Relaxed structures from a DFT study of interstitial O at the metastable form of the Σ5 (310)[001] symmetric tilt grain boundary in θ-CuAl2

They can include metastable forms and reference structures, such as a clean host or a free molecule. Learned potentials proposed many of the starting structures, and made any amorphous part.

A periodic cell (Al112Cu56O), relaxed in r2SCAN with the first 24 atoms held:
169
Lattice="9.5995 0 0 -2.3999 9.4891 0 0 0 26.8257" pbc="T T T"
Al 3.6 2.923 0.104
Al 8.4 2.923 0.104
Al -1.199 8.609 0.603
Al 3.6 8.609 0.603
Al 1.2 2.203 1.254
Al 6 2.203 1.254
Cu 0.021 4.552 1.333
Cu 2.38 4.552 1.333
Cu 4.82 4.552 1.333
Cu 7.179 4.552 1.333
Al 3.6 0.436 1.421
Al 8.4 0.436 1.421
Al 1.2 6.786 1.358
Al 6 6.786 1.358
Al 1.2 6.831 25.486
Al 6 6.831 25.486
Al 1.2 3.562 25.773
Al 6 3.562 25.773
Cu 0.025 1.041 26.032
Cu 2.376 1.041 26.032
Cu 4.824 1.041 26.032
Cu 7.175 1.041 26.032
Al -1.199 5.928 26.422
Al 3.6 5.928 26.422
Al 3.595 2.865 2.871
Al 8.393 2.862 2.869
Al -1.2 6.102 2.879
Al 3.599 6.103 2.878
Cu 0.002 8.321 2.968
Cu 2.401 8.319 2.969
Cu 4.8 8.322 2.965
Cu 7.201 8.318 2.968
Al 1.198 0.98 3.52
Al 5.995 0.981 3.52
Al 1.197 4.27 3.546
Al 5.997 4.271 3.547
Al 1.196 6.726 4.615
Al 5.999 6.728 4.614
Al 3.598 0.336 4.703
Al 8.398 0.337 4.698
Cu -0.009 2.604 5.049
Cu 7.194 2.602 5.049
Cu 2.394 2.602 5.052
Cu 4.788 2.606 5.054
Al -1.206 4.848 5.285
Al 3.591 4.848 5.282
Al -1.201 8.04 5.264
Al 3.599 8.042 5.262
Al 1.186 0.949 6.541
Al 5.982 0.956 6.539
Al 1.191 4.186 6.651
Al 5.99 4.186 6.652
Cu -0.007 6.419 6.872
Cu 2.388 6.42 6.866
Cu 4.793 6.415 6.863
Cu 7.196 6.424 6.874
Al 1.176 8.664 7.12
Al 6.001 8.662 7.11
Al 3.584 2.386 7.275
Al 8.392 2.379 7.263
Al 3.585 8.068 8.334
Al -1.206 8.015 8.438
Al -1.208 4.779 8.465
Al 3.588 4.793 8.488
Cu -0.019 0.727 8.767
Cu 2.392 0.734 8.765
Cu 4.774 0.748 8.778
Cu 7.187 0.747 8.753
Al 1.196 2.976 9.047
Al 5.977 2.995 9.057
Al 1.189 6.124 9.11
Al 5.996 6.123 9.082
Al 1.188 8.567 10.347
Al 5.984 8.595 10.282
Al 3.581 2.248 10.45
Al 8.378 2.216 10.454
Al 3.522 6.888 10.626
Cu -0.015 4.466 10.725
Cu 7.196 4.484 10.734
Cu 2.399 4.505 10.783
Cu 4.765 4.527 10.815
Al -1.096 6.816 10.766
Al 1.201 0.352 10.935
Al 5.965 0.366 10.942
Al 6.062 6.314 11.873
Al 1.153 2.674 12.058
Al 6.005 2.7 12.065
Al 1.109 5.961 12.307
Cu 4.789 8.401 12.531
Cu 0.018 8.401 12.619
Cu 7.16 8.493 12.633
Cu 2.404 8.293 12.654
Al 8.378 3.604 12.98
Al 3.565 3.296 13.115
Al 3.661 6.11 13.071
Al -1.266 6.504 13.461
Al 8.437 0.978 13.882
Al 3.577 0.706 14.095
Al 5.93 7.048 14.441
Al 1.22 7.206 14.646
Cu -0.003 4.926 14.741
Cu 2.371 4.925 14.743
Al 3.697 9.182 14.678
Al 5.992 2.642 14.784
Al 1.157 2.674 14.786
Cu 4.772 4.801 14.781
Cu 7.155 4.888 14.802
Al -1.252 8.997 14.823
O 4.73 7.842 15.593
Al 3.552 3.315 16.339
Al 8.404 3.381 16.34
Al 3.601 6.454 16.325
Al -1.231 6.599 16.271
Cu -0.062 1.093 16.351
Cu 2.356 1.117 16.394
Cu 4.783 1.084 16.403
Cu 7.163 1.226 16.466
Al 1.159 8.461 16.924
Al 5.969 5.123 17.023
Al 1.147 5.166 16.978
Al 5.867 8.525 17.005
Al 1.155 2.705 18.049
Al 5.949 2.725 18.108
Al -1.246 9.137 18.133
Al 3.511 9.169 18.249
Cu 7.142 6.888 18.431
Cu 4.752 6.848 18.527
Cu -0.048 6.871 18.459
Cu 2.367 6.864 18.458
Al 3.553 1.424 18.711
Al 8.363 1.449 18.725
Al 3.564 4.611 18.73
Al 8.36 4.641 18.741
Al 1.168 8.512 19.974
Al 5.965 8.536 19.974
Al 1.164 5.304 20.082
Al 5.966 5.293 20.094
Cu -0.026 3.065 20.32
Cu 2.367 3.071 20.322
Cu 4.764 3.062 20.345
Cu 7.173 3.079 20.35
Al 1.182 0.834 20.552
Al 5.977 0.857 20.608
Al -1.24 7.119 20.677
Al 3.561 7.114 20.715
Al 3.566 1.484 21.905
Al 8.388 1.493 21.908
Al 3.584 4.7 21.922
Al 8.387 4.718 21.914
Cu -0.024 8.762 22.19
Cu 2.386 8.771 22.201
Cu 4.779 8.769 22.198
Cu 7.192 8.773 22.182
Al 1.184 6.522 22.466
Al 5.993 6.527 22.473
Al 1.182 3.368 22.578
Al 5.987 3.371 22.594
Al 1.196 0.943 23.761
Al 5.994 0.941 23.765
Al -1.205 7.288 23.88
Al 3.59 7.281 23.872
Al 3.597 2.704 24.245
Al 8.404 2.706 24.248
Cu -0.01 5.024 24.176
Cu 2.403 5.02 24.175
Cu 4.789 5.024 24.181
Cu 7.204 5.024 24.176
Al 1.189 9.15 24.35
Al 5.997 9.152 24.346

A periodic cell (Al112Cu56O), relaxed in r2SCAN with the first 24 atoms held:
169
Lattice="9.5995 0 0 -2.3999 9.4891 0 0 0 26.8257" pbc="T T T"
Al 3.6 2.923 0.104
Al 8.4 2.923 0.104
Al -1.199 8.609 0.603
Al 3.6 8.609 0.603
Al 1.2 2.203 1.254
Al 6 2.203 1.254
Cu 0.021 4.552 1.333
Cu 2.38 4.552 1.333
Cu 4.82 4.552 1.333
Cu 7.179 4.552 1.333
Al 3.6 0.436 1.421
Al 8.4 0.436 1.421
Al 1.2 6.786 1.358
Al 6 6.786 1.358
Al 1.2 6.831 25.486
Al 6 6.831 25.486
Al 1.2 3.562 25.773
Al 6 3.562 25.773
Cu 0.025 1.041 26.032
Cu 2.376 1.041 26.032
Cu 4.824 1.041 26.032
Cu 7.175 1.041 26.032
Al -1.199 5.928 26.422
Al 3.6 5.928 26.422
Al 3.592 2.815 2.867
Al 8.394 2.812 2.868
Al -1.202 6.02 2.924
Al 3.596 6.026 2.921
Cu -0.005 8.234 2.976
Cu 2.395 8.234 2.978
Cu 4.798 8.234 2.98
Cu 7.194 8.23 2.98
Al 1.188 0.867 3.471
Al 5.99 0.869 3.471
Al 1.192 4.131 3.554
Al 5.993 4.135 3.558
Al 1.187 6.576 4.637
Al 5.978 6.578 4.648
Al 3.591 0.173 4.713
Al 8.389 0.168 4.721
Cu -0.015 2.406 5.048
Cu 2.387 2.413 5.045
Cu 4.781 2.416 5.046
Cu 7.187 2.412 5.049
Al 3.59 4.648 5.28
Al 8.389 4.635 5.279
Al -1.213 7.8 5.291
Al 3.585 7.803 5.298
Al 1.175 0.693 6.533
Al 5.975 0.696 6.525
Al 1.182 3.893 6.693
Al 5.976 3.888 6.695
Cu -0.014 6.1 6.92
Cu 2.383 6.115 6.922
Cu 7.163 6.095 6.912
Cu 4.774 6.107 6.964
Al 1.175 8.336 7.065
Al 5.974 8.329 7.087
Al 3.57 1.996 7.247
Al 8.384 2.003 7.249
Al -1.238 7.611 8.425
Al 3.591 4.363 8.48
Al 8.386 4.377 8.472
Al 3.554 7.626 8.57
Cu 2.381 0.324 8.741
Cu 4.732 0.323 8.723
Cu 7.212 0.332 8.706
Cu -0.042 0.319 8.771
Al 1.17 2.487 9.045
Al 5.984 2.508 9.054
Al 1.185 5.643 9.162
Al 6.011 5.676 9.218
Al 5.987 0.1 10.72
Al -1.159 6.128 10.719
Al 3.649 6.059 10.695
Al 1.368 8.027 10.713
Al 5.846 8.066 10.719
Al -1.186 8.98 10.712
Al 3.54 1.499 10.787
Al 8.422 1.544 10.778
Cu 2.404 3.788 10.764
Cu 0.004 3.889 10.77
Cu 4.784 3.875 10.781
Cu 7.199 3.904 10.755
O 2.363 6.755 11.847
Al 5.987 5.561 12.303
Al 1.179 2.223 12.382
Al 6.011 2.341 12.412
Al 1.217 5.341 12.428
Cu 9.539 0.002 12.69
Cu 0.008 9.449 12.725
Cu 4.748 0.118 12.782
Cu 4.778 9.434 12.753
Al 8.35 3.991 13.017
Al 3.585 3.937 13.056
Al -1.24 7.257 13.087
Al 3.469 7.352 13.269
Al 3.523 1.582 14.336
Al 8.348 1.571 14.281
Al 5.976 7.877 14.38
Al 1.086 7.921 14.498
Cu -0.038 5.59 14.591
Cu 4.744 5.601 14.569
Cu 7.146 5.589 14.584
Cu 2.349 5.548 14.682
Al 1.154 3.305 14.884
Al 5.948 3.345 14.923
Al 1.14 0.123 14.955
Al 5.951 0.133 15.001
Al 8.354 3.983 16.228
Al -1.242 7.163 16.185
Al 3.553 7.172 16.197
Al 3.547 3.965 16.255
Cu -0.045 1.718 16.512
Cu 2.346 1.703 16.542
Cu 4.757 1.725 16.539
Cu 7.159 1.716 16.521
Al 5.95 5.716 16.827
Al 5.966 8.94 16.831
Al 1.142 5.695 16.875
Al 1.161 8.963 16.9
Al 1.151 0.07 18.138
Al 5.974 0.077 18.14
Al 1.17 3.279 18.108
Al 5.971 3.304 18.095
Cu -0.037 7.287 18.428
Cu 2.37 7.281 18.425
Cu 4.768 7.286 18.411
Cu 7.168 7.278 18.409
Al -1.221 5.02 18.706
Al 3.574 5.021 18.723
Al 3.568 1.841 18.767
Al 8.365 1.838 18.752
Al 1.181 8.885 19.949
Al 5.983 8.887 19.939
Al 1.17 5.661 20.029
Al 5.975 5.664 20.022
Cu -0.019 3.407 20.337
Cu 4.782 3.412 20.338
Cu 7.181 3.42 20.337
Cu 2.38 3.418 20.352
Al 1.189 1.142 20.585
Al 5.991 1.147 20.589
Al -1.225 7.387 20.645
Al 3.584 7.387 20.646
Al 3.589 1.726 21.866
Al 8.385 1.729 21.863
Al -1.206 4.979 21.928
Al 3.595 4.979 21.93
Cu -0.013 8.977 22.17
Cu 2.398 8.982 22.167
Cu 4.787 8.98 22.163
Cu 7.197 8.984 22.164
Al 1.197 6.718 22.501
Al 5.996 6.718 22.495
Al 1.189 3.523 22.584
Al 5.99 3.524 22.578
Al 1.198 1.075 23.767
Al 5.998 1.077 23.766
Al -1.206 7.425 23.87
Al 3.598 7.43 23.876
Cu -0.009 5.117 24.172
Cu 2.408 5.112 24.174
Cu 4.791 5.116 24.173
Cu 7.206 5.112 24.171
Al 3.604 2.798 24.259
Al 8.401 2.798 24.258
Al 1.198 9.185 24.336
Al 5.997 9.182 24.334

A slab (Al112Cu56O), relaxed in r2SCAN with the first 24 atoms held:
169
Lattice="9.5995 0 0 -2.3999 9.4891 0 0 0 39.15" pbc="T T F"
Al 1.202 6.825 18.48
Al 6.001 6.825 18.48
Al 1.202 3.579 18.765
Al 6.001 3.579 18.765
Cu 0.028 1.049 19.015
Cu 2.376 1.049 19.015
Cu 4.827 1.049 19.015
Cu 7.175 1.049 19.015
Al -1.198 5.928 19.406
Al 3.602 5.928 19.406
Al 3.602 2.924 19.927
Al 8.401 2.924 19.927
Al -1.198 8.62 20.423
Al 3.602 8.62 20.423
Al 1.202 2.212 21.069
Al 6.001 2.212 21.069
Al 3.602 0.432 21.234
Al 8.401 0.432 21.234
Cu 0.023 4.559 21.152
Cu 2.381 4.559 21.152
Cu 4.822 4.559 21.152
Cu 7.181 4.559 21.152
Al 1.202 6.794 21.172
Al 6.001 6.794 21.172
Al -1.21 6.897 6.513
Al 3.589 6.897 6.513
Al 1.189 7.231 7.512
Al 5.988 7.231 7.511
Cu 2.39 5.016 7.65
Cu 7.189 5.016 7.65
Cu -0.01 5.015 7.654
Cu 4.79 5.015 7.653
Al 1.19 2.913 8.123
Al 5.989 2.913 8.123
Al -1.197 8.997 8.103
Al 3.602 8.997 8.103
Al 3.59 3.433 9.229
Al 8.39 3.433 9.229
Al -1.209 6.538 9.286
Al 3.591 6.537 9.286
Cu -0.004 1.215 9.485
Cu 2.391 1.218 9.486
Cu 4.796 1.215 9.485
Cu 7.191 1.218 9.485
Al 1.193 8.522 9.842
Al 5.993 8.523 9.842
Al 1.193 5.283 9.906
Al 5.992 5.283 9.906
Al 1.191 2.847 11.064
Al 5.991 2.846 11.063
Al -1.209 9.163 11.144
Al 3.59 9.163 11.143
Cu -0.007 6.918 11.446
Cu 2.393 6.918 11.448
Cu 4.793 6.918 11.446
Cu 7.193 6.917 11.448
Al 8.395 4.65 11.646
Al 3.595 4.65 11.647
Al 3.594 1.508 11.716
Al 8.394 1.509 11.715
Al 1.194 8.573 12.939
Al 5.993 8.575 12.938
Al 1.19 5.341 13.037
Al 5.99 5.341 13.037
Cu -0.006 3.112 13.312
Cu 2.389 3.114 13.309
Cu 4.794 3.112 13.312
Cu 7.189 3.114 13.309
Al 1.194 0.872 13.554
Al 5.994 0.872 13.552
Al -1.202 7.141 13.666
Al 3.598 7.141 13.666
Al 3.589 1.518 14.884
Al 8.389 1.518 14.885
Al 3.595 4.733 14.897
Al 8.396 4.733 14.898
Cu -0.01 8.788 15.168
Cu 2.402 8.788 15.167
Cu 4.79 8.79 15.166
Cu 7.202 8.788 15.166
Al 1.198 6.547 15.449
Al 5.999 6.547 15.448
Al 1.199 3.38 15.561
Al 5.999 3.381 15.56
Al 1.2 0.955 16.745
Al 6 0.955 16.745
Al -1.203 7.306 16.876
Al 3.598 7.306 16.875
Cu -0.005 5.031 17.146
Cu 2.407 5.032 17.148
Cu 4.795 5.032 17.146
Cu 7.207 5.032 17.147
Al 3.606 2.717 17.241
Al 8.404 2.716 17.242
Al 1.201 9.153 17.33
Al 6 9.153 17.329
Al 3.601 2.853 22.687
Al 8.403 2.856 22.686
Al -1.196 6.097 22.71
Al 3.605 6.099 22.707
Cu 0.002 8.316 22.796
Cu 2.403 8.316 22.798
Cu 4.802 8.318 22.797
Cu 7.202 8.316 22.802
Al 1.202 0.981 23.334
Al 6 0.983 23.335
Al 1.199 4.269 23.369
Al 6 4.268 23.367
Al 3.6 0.33 24.541
Al 8.4 0.33 24.546
Al 1.205 6.726 24.46
Al 6.004 6.723 24.462
Cu -0.003 2.595 24.875
Cu 2.4 2.595 24.873
Cu 4.799 2.596 24.876
Cu 7.201 2.597 24.87
Al -1.2 4.853 25.116
Al 3.596 4.852 25.115
Al -1.198 8.033 25.102
Al 3.601 8.048 25.101
Al 1.197 0.932 26.379
Al 6.004 0.945 26.394
Al 1.198 4.179 26.484
Al 6.004 4.184 26.482
Cu 0.003 6.418 26.727
Cu 2.4 6.435 26.716
Cu 4.801 6.437 26.709
Cu 7.209 6.428 26.729
Al 1.194 8.653 26.975
Al 6.004 8.663 26.986
Al 3.594 2.339 27.091
Al 8.399 2.347 27.098
Al 3.592 4.782 28.241
Al -1.198 4.776 28.297
Al -1.18 7.934 28.425
Al 3.598 7.971 28.366
Cu 0.011 0.703 28.623
Cu 2.394 0.692 28.59
Cu 4.804 0.711 28.627
Cu 7.191 0.716 28.619
Al 1.181 2.95 28.873
Al 6.004 2.959 28.867
Al 1.195 6.118 28.991
Al 6.008 6.119 28.955
Al 3.597 2.287 30.149
Al 1.224 8.558 30.138
Al 5.988 8.569 30.125
Al 8.378 2.257 30.186
Cu 4.775 4.514 30.447
Cu 2.392 4.491 30.498
Cu 7.193 4.487 30.544
Cu 0.006 4.468 30.583
Al 3.567 6.764 30.772
Al 1.225 0.355 30.859
Al 5.974 0.494 30.931
Al -1.147 6.683 30.873
Al 5.943 6.105 31.999
Al 1.204 2.739 32.065
Al 5.878 2.982 32.147
Al 1.298 6.049 32.173
Cu 7.191 8.227 32.343
Cu 4.794 8.285 32.329
Cu 0.032 8.248 32.379
Cu 2.375 8.358 32.381
Al 8.444 0.912 32.567
Al 3.455 1.068 32.623
Al 8.374 3.611 32.648
Al 3.523 4.136 32.764
O 2.599 2.597 33.249

A slab (Al112Cu56O), relaxed in r2SCAN with the first 24 atoms held:
169
Lattice="9.5995 0 0 -2.3999 9.4891 0 0 0 39.15" pbc="T T F"
Al 1.202 6.825 18.48
Al 6.001 6.825 18.48
Al 1.202 3.579 18.765
Al 6.001 3.579 18.765
Cu 0.028 1.049 19.015
Cu 2.376 1.049 19.015
Cu 4.827 1.049 19.015
Cu 7.175 1.049 19.015
Al -1.198 5.928 19.406
Al 3.602 5.928 19.406
Al 3.602 2.924 19.927
Al 8.401 2.924 19.927
Al -1.198 8.62 20.423
Al 3.602 8.62 20.423
Al 1.202 2.212 21.069
Al 6.001 2.212 21.069
Al 3.602 0.432 21.234
Al 8.401 0.432 21.234
Cu 0.023 4.559 21.152
Cu 2.381 4.559 21.152
Cu 4.822 4.559 21.152
Cu 7.181 4.559 21.152
Al 1.202 6.794 21.172
Al 6.001 6.794 21.172
Al 3.631 6.761 6.418
Al -1.222 6.905 6.498
O 2.565 8.241 6.603
Al 1.186 7.325 7.445
Al 5.97 7.25 7.456
Cu 0.008 5.063 7.635
Cu 2.388 5.042 7.651
Cu 4.797 4.986 7.664
Cu 7.196 5.033 7.65
Al 3.463 8.979 8.049
Al 1.185 2.929 8.132
Al 5.989 2.903 8.128
Al -1.248 9 8.094
Al 3.573 3.426 9.226
Al 8.385 3.437 9.218
Al -1.208 6.542 9.288
Al 3.594 6.543 9.304
Cu 7.172 1.18 9.431
Cu -0.019 1.212 9.473
Cu 2.38 1.201 9.479
Cu 4.783 1.202 9.489
Al 1.195 8.489 9.848
Al 5.982 8.507 9.839
Al 1.199 5.268 9.912
Al 6.002 5.287 9.897
Al 1.174 2.827 11.066
Al 5.999 2.828 11.053
Al -1.21 9.157 11.144
Al 3.596 9.163 11.152
Cu 0.002 6.91 11.443
Cu 7.198 6.909 11.446
Cu 2.398 6.905 11.474
Cu 4.799 6.917 11.45
Al 8.404 4.639 11.644
Al 3.595 4.652 11.642
Al 3.59 1.501 11.71
Al 8.387 1.495 11.701
Al 1.2 8.57 12.942
Al 6.002 8.574 12.934
Al 5.996 5.34 13.04
Al 1.187 5.335 13.051
Cu -0.006 3.102 13.313
Cu 2.39 3.113 13.307
Cu 4.795 3.116 13.294
Cu 7.192 3.106 13.306
Al 5.998 0.871 13.55
Al 1.202 0.869 13.551
Al -1.193 7.141 13.662
Al 3.606 7.138 13.674
Al 3.596 1.518 14.878
Al 8.395 1.513 14.884
Al 3.594 4.728 14.902
Al 8.396 4.732 14.893
Cu -0.004 8.788 15.171
Cu 2.407 8.79 15.171
Cu 4.796 8.789 15.165
Cu 7.208 8.782 15.166
Al 6 6.542 15.449
Al 1.204 6.547 15.455
Al 1.2 3.381 15.559
Al 5.995 3.38 15.554
Al 1.202 0.955 16.743
Al 5.999 0.957 16.745
Al -1.201 7.302 16.872
Al 3.599 7.307 16.875
Cu -0.005 5.03 17.145
Cu 4.795 5.031 17.149
Cu 7.207 5.028 17.145
Al 3.604 2.716 17.239
Al 8.404 2.712 17.241
Cu 2.407 5.032 17.152
Al 1.202 9.152 17.333
Al 5.998 9.155 17.329
Al 3.602 2.856 22.684
Al 8.402 2.858 22.684
Al -1.195 6.098 22.709
Al 3.604 6.097 22.708
Cu 0.002 8.315 22.801
Cu 2.402 8.314 22.798
Cu 4.802 8.315 22.8
Cu 7.202 8.315 22.798
Al 1.2 0.98 23.332
Al 6 0.981 23.332
Al 1.198 4.27 23.366
Al 5.997 4.27 23.367
Al 3.601 0.331 24.541
Al 8.401 0.331 24.541
Al 1.201 6.723 24.465
Al 6.001 6.723 24.465
Cu -0.001 2.596 24.87
Cu 2.4 2.598 24.87
Cu 4.799 2.596 24.87
Cu 7.2 2.598 24.87
Al -1.203 4.853 25.117
Al 3.597 4.853 25.117
Al -1.201 8.041 25.105
Al 3.599 8.041 25.105
Al 1.203 0.942 26.384
Al 6.003 0.942 26.383
Al 1.198 4.176 26.486
Al 5.998 4.176 26.487
Cu -0.002 6.425 26.723
Cu 2.399 6.427 26.726
Cu 4.798 6.425 26.723
Cu 7.199 6.427 26.726
Al 1.197 8.658 26.97
Al 5.998 8.658 26.97
Al 3.601 2.34 27.084
Al 8.402 2.34 27.084
Al -1.2 4.767 28.262
Al 3.6 4.767 28.262
Al -1.196 7.963 28.377
Al 3.603 7.963 28.378
Cu 0.005 0.708 28.608
Cu 2.399 0.709 28.608
Cu 4.805 0.708 28.608
Cu 7.198 0.709 28.607
Al 1.199 2.946 28.879
Al 5.998 2.946 28.88
Al 1.197 6.122 28.969
Al 5.996 6.122 28.97
Al 1.203 8.573 30.131
Al 6.003 8.573 30.131
Al 3.6 2.266 30.178
Al 8.399 2.266 30.178
Cu -0.006 4.493 30.512
Cu 2.404 4.493 30.514
Cu 4.794 4.492 30.513
Cu 7.204 4.493 30.514
Al -1.203 6.726 30.799
Al 3.597 6.725 30.799
Al 1.201 0.368 30.868
Al 6 0.367 30.867
Al 1.203 2.793 32.01
Al 6.003 2.792 32.01
Al 1.198 6.125 31.964
Al 5.998 6.125 31.966
Cu 0.01 8.26 32.357
Cu 2.389 8.259 32.358
Cu 4.809 8.26 32.357
Cu 7.188 8.259 32.358
Al 3.602 0.941 32.566
Al 8.402 0.941 32.566
Al 3.603 3.661 32.629
Al 8.403 3.661 32.63

A slab (Al112Cu56O), relaxed in r2SCAN with the first 24 atoms held:
169
Lattice="9.5995 0 0 -2.3999 9.4891 0 0 0 39.15" pbc="T T F"
Al 1.202 6.825 18.48
Al 6.001 6.825 18.48
Al 1.202 3.579 18.765
Al 6.001 3.579 18.765
Cu 0.028 1.049 19.015
Cu 2.376 1.049 19.015
Cu 4.827 1.049 19.015
Cu 7.175 1.049 19.015
Al -1.198 5.928 19.406
Al 3.602 5.928 19.406
Al 3.602 2.924 19.927
Al 8.401 2.924 19.927
Al -1.198 8.62 20.423
Al 3.602 8.62 20.423
Al 1.202 2.212 21.069
Al 6.001 2.212 21.069
Al 3.602 0.432 21.234
Al 8.401 0.432 21.234
Cu 0.023 4.559 21.152
Cu 2.381 4.559 21.152
Cu 4.822 4.559 21.152
Cu 7.181 4.559 21.152
Al 1.202 6.794 21.172
Al 6.001 6.794 21.172
Al -1.213 6.894 6.513
Al 3.587 6.895 6.513
Al 1.186 7.23 7.511
Al 5.986 7.23 7.511
Cu -0.013 5.013 7.653
Cu 2.387 5.014 7.65
Cu 4.787 5.014 7.654
Cu 7.187 5.013 7.65
Al 1.187 2.911 8.121
Al 5.987 2.911 8.121
Al -1.2 8.996 8.102
Al 3.599 8.996 8.102
Al 3.587 3.432 9.23
Al 8.387 3.432 9.23
Al -1.212 6.536 9.285
Al 3.588 6.537 9.285
Cu -0.007 1.213 9.483
Cu 2.388 1.216 9.485
Cu 4.793 1.213 9.484
Cu 7.188 1.216 9.485
Al 1.19 8.521 9.841
Al 5.99 8.521 9.841
Al 1.191 5.282 9.905
Al 5.99 5.282 9.906
Al 1.189 2.846 11.062
Al 5.988 2.845 11.063
Al -1.212 9.162 11.143
Al 3.588 9.162 11.143
Cu -0.009 6.917 11.446
Cu 2.391 6.916 11.448
Cu 4.79 6.917 11.446
Cu 7.191 6.916 11.448
Al 3.593 4.649 11.647
Al 8.393 4.649 11.647
Al 3.592 1.508 11.715
Al 8.392 1.508 11.715
Al 1.192 8.572 12.938
Al 5.992 8.573 12.938
Al 1.187 5.34 13.037
Al 5.988 5.339 13.036
Cu -0.008 3.11 13.311
Cu 2.387 3.113 13.31
Cu 4.792 3.11 13.311
Cu 7.187 3.113 13.309
Al 1.193 0.871 13.552
Al 5.993 0.871 13.552
Al -1.204 7.14 13.665
Al 3.596 7.14 13.666
Al 3.588 1.518 14.885
Al 8.387 1.517 14.885
Al 3.595 4.732 14.897
Al 8.394 4.732 14.897
Cu -0.01 8.788 15.168
Cu 2.402 8.788 15.166
Cu 4.789 8.788 15.167
Cu 7.201 8.788 15.166
Al 1.199 6.546 15.449
Al 5.999 6.546 15.448
Al 1.198 3.38 15.56
Al 5.998 3.38 15.559
Al 1.199 0.955 16.744
Al 6.001 0.956 16.744
Al -1.203 7.304 16.873
Al 3.598 7.303 16.873
Cu -0.005 5.031 17.145
Cu 2.408 5.032 17.149
Cu 4.795 5.03 17.144
Cu 7.207 5.031 17.149
Al 3.606 2.716 17.242
Al 8.406 2.716 17.242
Al 1.201 9.153 17.33
Al 6 9.153 17.329
Al 3.604 2.854 22.687
Al 8.405 2.855 22.686
Al -1.196 6.099 22.705
Al 3.604 6.1 22.705
Cu 0.003 8.314 22.799
Cu 2.403 8.317 22.801
Cu 4.802 8.317 22.794
Cu 7.204 8.318 22.801
Al 1.203 0.982 23.331
Al 6.002 0.983 23.333
Al 1.2 4.269 23.369
Al 6.001 4.266 23.367
Al 3.603 0.332 24.542
Al 8.403 0.33 24.542
Al 1.205 6.726 24.465
Al 6.007 6.726 24.455
Cu 0.001 2.593 24.874
Cu 2.401 2.593 24.872
Cu 4.802 2.595 24.876
Cu 7.205 2.595 24.871
Al -1.199 4.857 25.109
Al 3.594 4.853 25.111
Al -1.2 8.043 25.107
Al 3.603 8.055 25.1
Al 1.204 0.932 26.395
Al 6.008 0.945 26.401
Al 1.199 4.183 26.48
Al 6.004 4.186 26.472
Cu -0.003 6.428 26.735
Cu 2.398 6.447 26.719
Cu 4.802 6.44 26.696
Cu 7.205 6.43 26.721
Al 1.191 8.667 26.977
Al 6.005 8.665 26.981
Al 3.598 2.308 27.088
Al 8.405 2.326 27.093
Al 3.573 4.77 28.188
Al 8.393 4.761 28.264
Al -1.201 7.937 28.426
Al 3.611 7.962 28.377
Cu 0.013 0.698 28.64
Cu 2.398 0.687 28.619
Cu 4.809 0.693 28.648
Cu 7.196 0.703 28.63
Al 1.205 2.932 28.86
Al 6.019 2.924 28.852
Al 1.197 6.128 28.979
Al 6.014 6.133 28.954
Al 5.969 8.565 30.15
Al 8.401 2.245 30.192
Al 3.612 2.258 30.199
Al 1.194 8.579 30.169
Cu 4.786 4.48 30.322
Cu -0.005 4.471 30.485
Cu 2.41 4.485 30.487
Cu 7.18 4.471 30.534
Al 3.613 6.697 30.779
Al 1.181 0.324 30.916
Al -1.29 6.652 30.883
Al 5.976 0.448 30.966
Al 1.222 2.757 32.008
Al 1.189 6.08 31.987
Al 6.009 2.949 32.153
Al 5.832 5.847 32.255
Cu 4.77 8.17 32.349
Cu 7.114 8.15 32.388
Cu -0.034 8.206 32.381
Cu 2.351 8.254 32.361
Al 8.316 0.883 32.574
Al 3.489 0.956 32.605
Al 8.479 3.648 32.615
Al 3.492 3.796 32.638
O 5.13 4.316 33.145
